Relaxed structures from a DFT study of CH3NHCH2CH2N(CH3)CH3 adsorbed on Si-terminated CoSi2(111)

They can include metastable forms and reference structures, such as a clean host or a free molecule. Learned potentials proposed many of the starting structures, and made any amorphous part.

A slab (C5Co36H14N2Si72), relaxed in rev-vdW-DF2 with the first 54 atoms held:
129
Lattice="11.3475 0 0 -5.6737 9.8272 0 0 0 27.5" pbc="T T F"
Si 0 2.184 6
Si 3.783 2.184 6
Si 7.565 2.184 6
Si -1.891 5.46 6
Si 1.891 5.46 6
Si 5.674 5.46 6
Si -3.782 8.735 6
Si 0 8.735 6
Si 3.783 8.735 6
Co 1.891 1.092 6.772
Co 5.674 1.092 6.772
Co 9.456 1.092 6.772
Co 0 4.368 6.772
Co 3.783 4.368 6.772
Co 7.565 4.368 6.772
Co -1.891 7.643 6.772
Co 1.891 7.643 6.772
Co 5.674 7.643 6.772
Si 0 0 7.544
Si 3.783 0 7.544
Si 7.565 0 7.544
Si -1.891 3.276 7.544
Si 1.891 3.276 7.544
Si 5.674 3.276 7.544
Si -3.783 6.552 7.544
Si 0 6.552 7.544
Si 3.783 6.552 7.544
Si 1.891 1.092 9.088
Si 5.674 1.092 9.088
Si 9.456 1.092 9.088
Si 0 4.368 9.088
Si 3.783 4.368 9.088
Si 7.565 4.368 9.088
Si -1.891 7.643 9.088
Si 1.891 7.643 9.088
Si 5.674 7.643 9.088
Co 0 0 9.861
Co 3.783 0 9.861
Co 7.565 0 9.861
Co -1.891 3.276 9.861
Co 1.891 3.276 9.861
Co 5.674 3.276 9.861
Co -3.783 6.552 9.861
Co 0 6.552 9.861
Co 3.783 6.552 9.861
Si 0 2.184 10.633
Si 3.783 2.184 10.633
Si 7.565 2.184 10.633
Si -1.891 5.46 10.633
Si 1.891 5.46 10.633
Si 5.674 5.46 10.633
Si -3.782 8.735 10.633
Si 0 8.735 10.633
Si 3.783 8.735 10.633
Si -1.851 3.256 12.191
Si 1.922 3.257 12.19
Si 5.707 3.256 12.192
Si -3.748 6.533 12.197
Si 0.032 6.531 12.192
Si 3.814 6.532 12.196
Si -5.641 9.811 12.193
Si -1.863 9.808 12.186
Si 1.924 9.808 12.185
Co 0.035 2.168 12.937
Co 3.805 2.169 12.933
Co 7.603 2.17 12.935
Co -1.86 5.439 12.941
Co 1.919 5.441 12.936
Co 5.703 5.442 12.943
Co -3.756 8.719 12.945
Co 0.027 8.715 12.938
Co 3.813 8.718 12.943
Si 1.919 1.076 13.721
Si 5.699 1.076 13.671
Si 9.482 1.077 13.703
Si 0.025 4.352 13.719
Si 3.804 4.353 13.709
Si 7.591 4.353 13.711
Si -1.869 7.632 13.707
Si 1.915 7.633 13.702
Si 5.699 7.631 13.716
Si 1.911 5.448 15.249
Si 0.039 2.167 15.251
Si 3.798 2.172 15.254
Si 7.6 2.169 15.256
Si -1.861 5.447 15.258
Si 5.698 5.448 15.259
Si -3.757 8.725 15.27
Si 0.015 8.722 15.266
Si 3.813 8.72 15.267
Co 5.692 1.086 15.947
Co 1.931 1.072 16.034
Co 9.488 1.078 15.998
Co 0.022 4.351 16.027
Co 3.798 4.361 16.012
Co 7.596 4.354 16.017
Co -1.87 7.64 16.008
Co 1.912 7.635 15.999
Co 5.696 7.629 16.024
Si 5.688 3.268 16.64
Si 0.021 0 16.692
Si -1.869 3.255 16.692
Si 1.907 3.266 16.684
Si -3.763 6.536 16.669
Si 0.018 6.543 16.678
Si 3.792 6.541 16.685
Si 1.893 9.818 16.681
Si 3.83 0.002 16.767
H -0.033 8.571 18.642
N 7.666 0.272 18.722
H 8.281 1.102 18.689
H 6.022 1.523 18.73
N -1.713 9.792 18.92
H 4.11 2.094 18.99
H 3.686 8.874 18.965
H -3.658 8.965 18.965
H -2.332 7.774 19.057
H 2.491 1.426 19.249
C 6.376 0.679 19.339
C -0.334 9.377 19.335
H 2.141 8.086 19.357
C -2.668 8.761 19.396
C 2.707 9.022 19.444
C 3.554 1.278 19.472
H -0.412 8.93 20.343
H 6.571 1.037 20.365
H -2.723 8.79 20.499
H 2.844 9.293 20.503
H 3.716 1.298 20.565

A slab (C5Co36H14N2Si72), relaxed in rev-vdW-DF2 with the first 54 atoms held:
129
Lattice="11.3475 0 0 -5.6737 9.8272 0 0 0 27.5" pbc="T T F"
Si 0 2.184 6
Si 3.783 2.184 6
Si 7.565 2.184 6
Si -1.891 5.46 6
Si 1.891 5.46 6
Si 5.674 5.46 6
Si -3.782 8.735 6
Si 0 8.735 6
Si 3.783 8.735 6
Co 1.891 1.092 6.772
Co 5.674 1.092 6.772
Co 9.456 1.092 6.772
Co 0 4.368 6.772
Co 3.783 4.368 6.772
Co 7.565 4.368 6.772
Co -1.891 7.643 6.772
Co 1.891 7.643 6.772
Co 5.674 7.643 6.772
Si 0 0 7.544
Si 3.783 0 7.544
Si 7.565 0 7.544
Si -1.891 3.276 7.544
Si 1.891 3.276 7.544
Si 5.674 3.276 7.544
Si -3.783 6.552 7.544
Si 0 6.552 7.544
Si 3.783 6.552 7.544
Si 1.891 1.092 9.088
Si 5.674 1.092 9.088
Si 9.456 1.092 9.088
Si 0 4.368 9.088
Si 3.783 4.368 9.088
Si 7.565 4.368 9.088
Si -1.891 7.643 9.088
Si 1.891 7.643 9.088
Si 5.674 7.643 9.088
Co 0 0 9.861
Co 3.783 0 9.861
Co 7.565 0 9.861
Co -1.891 3.276 9.861
Co 1.891 3.276 9.861
Co 5.674 3.276 9.861
Co -3.783 6.552 9.861
Co 0 6.552 9.861
Co 3.783 6.552 9.861
Si 0 2.184 10.633
Si 3.783 2.184 10.633
Si 7.565 2.184 10.633
Si -1.891 5.46 10.633
Si 1.891 5.46 10.633
Si 5.674 5.46 10.633
Si -3.782 8.735 10.633
Si 0 8.735 10.633
Si 3.783 8.735 10.633
Si -1.859 3.252 12.19
Si 1.924 3.256 12.193
Si 5.711 3.257 12.192
Si -3.75 6.533 12.193
Si 0.033 6.533 12.194
Si 3.816 6.532 12.197
Si -5.643 9.807 12.19
Si -1.858 9.812 12.186
Si 1.926 9.808 12.193
Co 0.027 2.166 12.935
Co 3.818 2.172 12.936
Co 7.598 2.165 12.933
Co -1.861 5.435 12.931
Co 1.92 5.444 12.946
Co 5.704 5.442 12.94
Co -3.755 8.719 12.941
Co 0.033 8.72 12.942
Co 3.811 8.716 12.944
Si 1.918 1.077 13.694
Si 5.696 1.077 13.708
Si 9.484 1.075 13.714
Si 0.024 4.349 13.711
Si 7.589 4.349 13.708
Si 3.808 4.355 13.715
Si -1.867 7.631 13.684
Si 1.916 7.63 13.72
Si 5.698 7.633 13.714
Si 7.593 2.157 15.246
Si -1.865 5.433 15.24
Si 0.025 2.163 15.258
Si 3.81 2.183 15.254
Si 1.915 5.447 15.266
Si 5.697 5.453 15.256
Si -3.761 8.728 15.273
Si 0.025 8.719 15.267
Si 3.807 8.72 15.267
Co 1.917 1.086 15.984
Co 5.69 1.077 16.008
Co 9.491 1.067 16.02
Co 7.582 4.343 16.011
Co 0.021 4.352 16.014
Co 3.809 4.362 16.025
Co -1.871 7.62 15.967
Co 1.911 7.629 16.028
Co 5.695 7.647 16.021
Si -3.762 6.527 16.645
Si -1.879 3.268 16.66
Si 1.911 3.263 16.676
Si 5.69 3.258 16.682
Si 0.002 6.537 16.689
Si 3.804 6.545 16.693
Si -1.882 9.825 16.697
Si 1.908 9.825 16.689
Si 0.041 0.003 16.784
H -3.598 8.339 18.473
H -1.267 8.593 18.669
N -1.848 9.446 18.718
H 1.902 1.243 18.857
N 0.155 0.142 19.036
H -0.224 2.222 18.967
H 9.673 1.194 19.093
H 5.533 0.753 19.182
C -3.184 9.026 19.231
H 5.794 7.862 19.295
H 4.209 8.654 19.284
C -0.642 1.32 19.438
C 1.557 0.384 19.458
H 3.998 1.597 19.461
C 4.51 0.631 19.557
C 5.247 8.751 19.631
H -3.038 8.446 20.158
H 1.55 0.682 20.525
H -0.616 1.431 20.538
H 4.52 0.313 20.613
H 5.263 8.818 20.735

A slab (C5Co36H14N2Si72), relaxed in rev-vdW-DF2 with the first 54 atoms held:
129
Lattice="11.3475 0 0 -5.6737 9.8272 0 0 0 27.5" pbc="T T F"
Si 0 2.184 6
Si 3.783 2.184 6
Si 7.565 2.184 6
Si -1.891 5.46 6
Si 1.891 5.46 6
Si 5.674 5.46 6
Si -3.782 8.735 6
Si 0 8.735 6
Si 3.783 8.735 6
Co 1.891 1.092 6.772
Co 5.674 1.092 6.772
Co 9.456 1.092 6.772
Co 0 4.368 6.772
Co 3.783 4.368 6.772
Co 7.565 4.368 6.772
Co -1.891 7.643 6.772
Co 1.891 7.643 6.772
Co 5.674 7.643 6.772
Si 0 0 7.544
Si 3.783 0 7.544
Si 7.565 0 7.544
Si -1.891 3.276 7.544
Si 1.891 3.276 7.544
Si 5.674 3.276 7.544
Si -3.783 6.552 7.544
Si 0 6.552 7.544
Si 3.783 6.552 7.544
Si 1.891 1.092 9.088
Si 5.674 1.092 9.088
Si 9.456 1.092 9.088
Si 0 4.368 9.088
Si 3.783 4.368 9.088
Si 7.565 4.368 9.088
Si -1.891 7.643 9.088
Si 1.891 7.643 9.088
Si 5.674 7.643 9.088
Co 0 0 9.861
Co 3.783 0 9.861
Co 7.565 0 9.861
Co -1.891 3.276 9.861
Co 1.891 3.276 9.861
Co 5.674 3.276 9.861
Co -3.783 6.552 9.861
Co 0 6.552 9.861
Co 3.783 6.552 9.861
Si 0 2.184 10.633
Si 3.783 2.184 10.633
Si 7.565 2.184 10.633
Si -1.891 5.46 10.633
Si 1.891 5.46 10.633
Si 5.674 5.46 10.633
Si -3.782 8.735 10.633
Si 0 8.735 10.633
Si 3.783 8.735 10.633
Si -1.861 3.256 12.194
Si 1.926 3.257 12.197
Si 5.707 3.256 12.193
Si -3.751 6.536 12.187
Si 0.034 6.534 12.193
Si 3.815 6.532 12.189
Si -5.641 9.808 12.192
Si -1.854 9.81 12.191
Si 1.924 9.802 12.191
Co 0.027 2.168 12.943
Co 3.815 2.167 12.941
Co 7.594 2.157 12.935
Co -1.861 5.444 12.941
Co 1.921 5.442 12.944
Co 5.703 5.441 12.943
Co -3.748 8.725 12.931
Co 0.031 8.718 12.934
Co 3.811 8.717 12.937
Si 1.917 1.079 13.712
Si 5.697 1.074 13.716
Si 9.48 1.073 13.712
Si 0.026 4.355 13.713
Si 3.808 4.358 13.713
Si 7.589 4.353 13.69
Si -1.87 7.629 13.705
Si 1.919 7.628 13.712
Si 5.702 7.626 13.694
Si 7.589 2.152 15.247
Si -3.758 8.731 15.247
Si 0.024 8.717 15.247
Si 0.024 2.171 15.262
Si 3.811 2.175 15.258
Si -1.868 5.44 15.265
Si 1.922 5.449 15.268
Si 5.703 5.447 15.278
Si 3.81 8.718 15.26
Co 1.92 1.083 16.017
Co 5.69 1.069 16.024
Co 9.48 1.077 16.018
Co 7.593 4.334 15.976
Co 0.023 4.356 16.018
Co 3.808 4.371 16.017
Co -1.88 7.629 16.004
Co 1.927 7.629 16.016
Co 5.701 7.631 15.984
Si -1.878 3.262 16.692
Si 1.913 3.264 16.671
Si 5.694 3.26 16.672
Si -3.77 6.531 16.699
Si 0.02 6.554 16.659
Si -5.651 9.812 16.668
Si -1.879 9.806 16.692
Si 1.906 9.817 16.677
Si 3.816 6.559 16.778
H 7.356 5.168 18.741
H 5.254 5.048 18.815
N 7.492 6.191 18.76
H 6.12 7.767 18.775
H 1.776 6.014 18.91
N 3.819 6.549 18.938
H 2.911 4.642 19.046
H -1.779 5.901 18.955
H 4.287 8.627 19.017
H 2.569 8.218 19.182
H -2.339 7.553 19.31
C 2.71 5.669 19.376
C 5.094 5.952 19.431
C -2.573 6.488 19.436
C 6.322 6.869 19.383
C 3.585 7.912 19.465
H 6.603 7.189 20.399
H 4.924 5.615 20.471
H 2.621 5.704 20.476
H -2.637 6.231 20.506
H 3.684 7.914 20.565
